Relaxed structures from a DFT study of these cases:
- Ru in place of one Ta atom 0.8 Å below the Si-terminated TaSi2(10-12) surface
- Ru in place of one Ta atom 1.2 Å below the Si-terminated TaSi2(10-12) surface
- Ru in place of one Ta atom 3.3 Å below the Si-terminated TaSi2(10-12) surface
- Ru in place of one Ta atom 4.2 Å below the Si-terminated TaSi2(10-12) surface

They can include metastable forms, forms that only their symmetry keeps from distorting, and reference structures, such as a clean host or a free molecule. Many lattices were held, and may come from another functional. Learned potentials proposed many of the starting structures, and made any amorphous part.

A slab (1 Ru, 52 Si and 23 Ta atoms), relaxed in rev-vdW-DF2 with the first 24 atoms held:
76
Lattice="9.6002 0 0 0 10.607 0 0 0 23.9" pbc="T T F"
Si 1.147 6.573 5.538
Si 5.947 6.573 5.538
Si 3.547 10.157 5.5
Si 8.347 10.157 5.5
Si 2.4 2.47 5.988
Si 7.2 2.47 5.988
Si 3.654 5.536 6.361
Si 8.454 5.536 6.361
Ta 1.2 9.047 6.38
Ta 6 9.047 6.38
Ta 0 1.433 6.81
Ta 4.8 1.433 6.81
Ta 1.2 4.425 7.24
Ta 6 4.425 7.24
Si 3.654 7.937 7.259
Si 8.454 7.937 7.259
Si 2.4 0.395 7.632
Si 7.2 0.395 7.632
Si 3.547 3.315 8.12
Si 8.347 3.315 8.12
Si 1.147 6.899 8.082
Si 5.947 6.899 8.082
Si 0 9.819 8.569
Si 4.8 9.819 8.569
Si 1.255 2.261 8.932
Si 6.049 2.261 8.932
Ta 3.596 5.783 8.977
Ta 8.398 5.784 8.983
Ta 2.39 8.772 9.415
Ta 7.186 8.774 9.412
Ta 3.591 1.158 9.832
Ta 8.389 1.157 9.833
Si 1.255 4.666 9.816
Si 6.041 4.664 9.824
Si 4.789 7.756 10.214
Si 9.596 7.753 10.214
Si 1.135 0.054 10.721
Si 5.927 0.056 10.723
Si 3.549 3.645 10.687
Si 8.348 3.646 10.693
Si 2.383 6.581 11.14
Si 7.163 6.563 11.143
Ta 1.192 2.539 11.563
Ta 6.006 2.539 11.56
Si 3.641 9.637 11.567
Si 8.438 9.639 11.555
Ta 0.008 5.577 11.912
Ta 4.796 5.554 11.964
Si 3.655 1.439 12.437
Si 8.454 1.423 12.436
Ta 1.159 8.511 12.439
Ta 5.977 8.511 12.413
Si 2.374 4.512 12.781
Si 7.177 4.524 12.785
Si 8.3 7.408 13.218
Si 1.16 0.376 13.335
Si 5.952 0.353 13.348
Si 3.512 7.412 13.291
Si 4.799 3.275 13.823
Si 9.559 3.285 13.808
Ta 8.355 9.858 14.133
Si 1.223 6.422 14.213
Si 5.983 6.426 14.241
Ta 3.558 9.872 14.154
Ta 2.361 2.342 14.484
Ta 7.191 2.292 14.509
Ru 8.437 5.306 14.676
Ta 3.608 5.259 14.922
Si 6.013 8.934 15.077
Si 1.166 9.025 15.119
Si 4.862 1.232 15.369
Si 0.045 1.267 15.351
Si 1.138 4.424 15.646
Si 8.895 7.548 15.601
Si 6.081 4.362 15.664
Si 3.961 7.693 15.694

A slab (1 Ru, 52 Si and 23 Ta atoms), relaxed in rev-vdW-DF2 with the first 24 atoms held:
76
Lattice="9.6002 0 0 0 10.607 0 0 0 23.9" pbc="T T F"
Si 1.147 6.573 5.538
Si 5.947 6.573 5.538
Si 3.547 10.157 5.5
Si 8.347 10.157 5.5
Si 2.4 2.47 5.988
Si 7.2 2.47 5.988
Si 3.654 5.536 6.361
Si 8.454 5.536 6.361
Ta 1.2 9.047 6.38
Ta 6 9.047 6.38
Ta 0 1.433 6.81
Ta 4.8 1.433 6.81
Ta 1.2 4.425 7.24
Ta 6 4.425 7.24
Si 3.654 7.937 7.259
Si 8.454 7.937 7.259
Si 2.4 0.395 7.632
Si 7.2 0.395 7.632
Si 3.547 3.315 8.12
Si 8.347 3.315 8.12
Si 1.147 6.899 8.082
Si 5.947 6.899 8.082
Si 0 9.819 8.569
Si 4.8 9.819 8.569
Si 1.254 2.263 8.934
Si 6.053 2.264 8.913
Ta 3.583 5.791 8.979
Ta 8.388 5.785 8.978
Ta 2.388 8.769 9.417
Ta 7.191 8.768 9.418
Ta 3.602 1.167 9.832
Ta 8.39 1.157 9.838
Si 1.238 4.672 9.828
Si 6.034 4.672 9.819
Si 4.793 7.75 10.216
Si 9.594 7.75 10.218
Si 1.135 0.059 10.729
Si 5.94 0.051 10.72
Si 8.344 3.644 10.697
Si 3.532 3.654 10.689
Si 2.38 6.563 11.159
Si 7.187 6.561 11.159
Ta 5.972 2.544 11.495
Ta 1.183 2.549 11.566
Si 3.657 9.635 11.56
Si 8.454 9.622 11.565
Ta 0.008 5.552 11.979
Ta 4.812 5.551 11.974
Si 3.661 1.434 12.435
Si 8.476 1.416 12.447
Ta 1.185 8.52 12.407
Ta 5.981 8.509 12.404
Si 2.384 4.508 12.806
Si 7.191 4.484 12.796
Si 5.986 0.37 13.315
Si 3.534 7.421 13.274
Si 8.334 7.409 13.289
Si 1.175 0.36 13.356
Si 4.815 3.294 13.744
Si 9.57 3.286 13.793
Ta 3.6 9.89 14.14
Ta 8.388 9.876 14.15
Ru 7.128 2.311 14.263
Si 1.206 6.435 14.319
Si 6.001 6.433 14.297
Ta 2.395 2.304 14.508
Ta 3.645 5.234 14.908
Ta 8.418 5.262 14.936
Si 6.026 8.944 15.047
Si 1.235 8.912 15.052
Si 0.002 1.249 15.348
Si 4.918 1.349 15.307
Si 1.187 4.349 15.726
Si 6.067 4.323 15.689
Si 3.933 7.668 15.674
Si 8.762 7.687 15.684

A slab (1 Ru, 52 Si and 23 Ta atoms), relaxed in rev-vdW-DF2 with the first 24 atoms held:
76
Lattice="9.6002 0 0 0 10.607 0 0 0 23.9" pbc="T T F"
Si 1.147 6.573 5.538
Si 5.947 6.573 5.538
Si 3.547 10.157 5.5
Si 8.347 10.157 5.5
Si 2.4 2.47 5.988
Si 7.2 2.47 5.988
Si 3.654 5.536 6.361
Si 8.454 5.536 6.361
Ta 1.2 9.047 6.38
Ta 6 9.047 6.38
Ta 0 1.433 6.81
Ta 4.8 1.433 6.81
Ta 1.2 4.425 7.24
Ta 6 4.425 7.24
Si 3.654 7.937 7.259
Si 8.454 7.937 7.259
Si 2.4 0.395 7.632
Si 7.2 0.395 7.632
Si 3.547 3.315 8.12
Si 8.347 3.315 8.12
Si 1.147 6.899 8.082
Si 5.947 6.899 8.082
Si 0 9.819 8.569
Si 4.8 9.819 8.569
Si 1.251 2.26 8.932
Si 6.05 2.267 8.931
Ta 3.591 5.786 8.98
Ta 8.376 5.789 8.988
Ta 2.399 8.761 9.425
Ta 7.185 8.784 9.369
Ta 3.591 1.155 9.836
Ta 8.389 1.156 9.831
Si 1.236 4.666 9.831
Si 6.037 4.661 9.826
Si 4.816 7.762 10.207
Si 9.57 7.758 10.212
Si 5.949 0.046 10.716
Si 1.129 0.053 10.722
Si 3.538 3.646 10.69
Si 8.343 3.653 10.69
Si 2.386 6.564 11.154
Si 7.123 6.593 11.167
Si 3.643 9.631 11.549
Si 8.443 9.64 11.545
Ta 1.2 2.535 11.55
Ta 6.005 2.519 11.559
Ta 4.789 5.523 11.984
Ta 9.565 5.588 11.968
Ru 5.97 8.583 12.255
Si 3.669 1.418 12.433
Si 8.463 1.437 12.426
Ta 1.167 8.51 12.392
Si 2.363 4.499 12.792
Si 7.182 4.517 12.774
Si 3.488 7.385 13.282
Si 8.284 7.429 13.268
Si 1.18 0.341 13.351
Si 5.971 0.298 13.374
Si 4.797 3.272 13.792
Si 9.597 3.259 13.818
Ta 3.586 9.85 14.118
Ta 8.39 9.861 14.142
Si 1.171 6.441 14.305
Si 5.97 6.346 14.361
Ta 2.399 2.289 14.492
Ta 7.19 2.296 14.491
Si 6.027 8.797 14.811
Ta 3.599 5.241 14.915
Ta 8.383 5.243 14.904
Si 1.184 8.861 15.044
Si 0.055 1.239 15.338
Si 4.85 1.299 15.325
Si 5.963 4.295 15.738
Si 1.171 4.354 15.693
Si 3.926 7.69 15.67
Si 8.653 7.683 15.684

A slab (1 Ru, 52 Si and 23 Ta atoms), relaxed in rev-vdW-DF2 with the first 24 atoms held:
76
Lattice="9.6002 0 0 0 10.607 0 0 0 23.9" pbc="T T F"
Si 1.147 6.573 5.538
Si 5.947 6.573 5.538
Si 3.547 10.157 5.5
Si 8.347 10.157 5.5
Si 2.4 2.47 5.988
Si 7.2 2.47 5.988
Si 3.654 5.536 6.361
Si 8.454 5.536 6.361
Ta 1.2 9.047 6.38
Ta 6 9.047 6.38
Ta 0 1.433 6.81
Ta 4.8 1.433 6.81
Ta 1.2 4.425 7.24
Ta 6 4.425 7.24
Si 3.654 7.937 7.259
Si 8.454 7.937 7.259
Si 2.4 0.395 7.632
Si 7.2 0.395 7.632
Si 3.547 3.315 8.12
Si 8.347 3.315 8.12
Si 1.147 6.899 8.082
Si 5.947 6.899 8.082
Si 0 9.819 8.569
Si 4.8 9.819 8.569
Si 1.253 2.262 8.926
Si 6.074 2.26 8.941
Ta 3.591 5.787 8.976
Ta 8.386 5.782 8.981
Ta 2.389 8.78 9.406
Ta 7.182 8.783 9.407
Ta 3.587 1.164 9.823
Ta 8.412 1.172 9.811
Si 1.246 4.672 9.82
Si 6.035 4.694 9.826
Si 4.788 7.767 10.206
Si 9.586 7.762 10.203
Si 1.144 0.068 10.707
Si 5.935 0.123 10.738
Si 8.348 3.632 10.678
Si 3.554 3.662 10.679
Si 2.374 6.583 11.142
Si 7.18 6.579 11.141
Ta 1.213 2.551 11.542
Ru 5.987 2.582 11.518
Si 3.655 9.645 11.541
Si 8.446 9.652 11.536
Ta 9.581 5.544 11.961
Ta 4.803 5.599 11.959
Si 3.672 1.44 12.398
Si 8.511 1.425 12.435
Ta 1.173 8.528 12.39
Ta 5.98 8.55 12.382
Si 7.147 4.501 12.742
Si 2.395 4.532 12.761
Si 1.179 0.37 13.337
Si 3.511 7.426 13.268
Si 8.32 7.42 13.256
Si 5.985 0.331 13.402
Si 4.836 3.291 13.731
Si 0.01 3.296 13.773
Ta 3.588 9.889 14.106
Ta 8.393 9.879 14.11
Si 1.19 6.447 14.28
Si 5.997 6.455 14.289
Ta 2.429 2.336 14.447
Ta 7.22 2.309 14.499
Ta 3.618 5.26 14.888
Ta 8.403 5.254 14.883
Si 1.212 8.921 15.033
Si 6.03 8.897 15.051
Si 0.063 1.318 15.331
Si 4.847 1.341 15.316
Si 5.972 4.334 15.65
Si 1.193 4.37 15.679
Si 3.915 7.694 15.663
Si 8.701 7.683 15.652
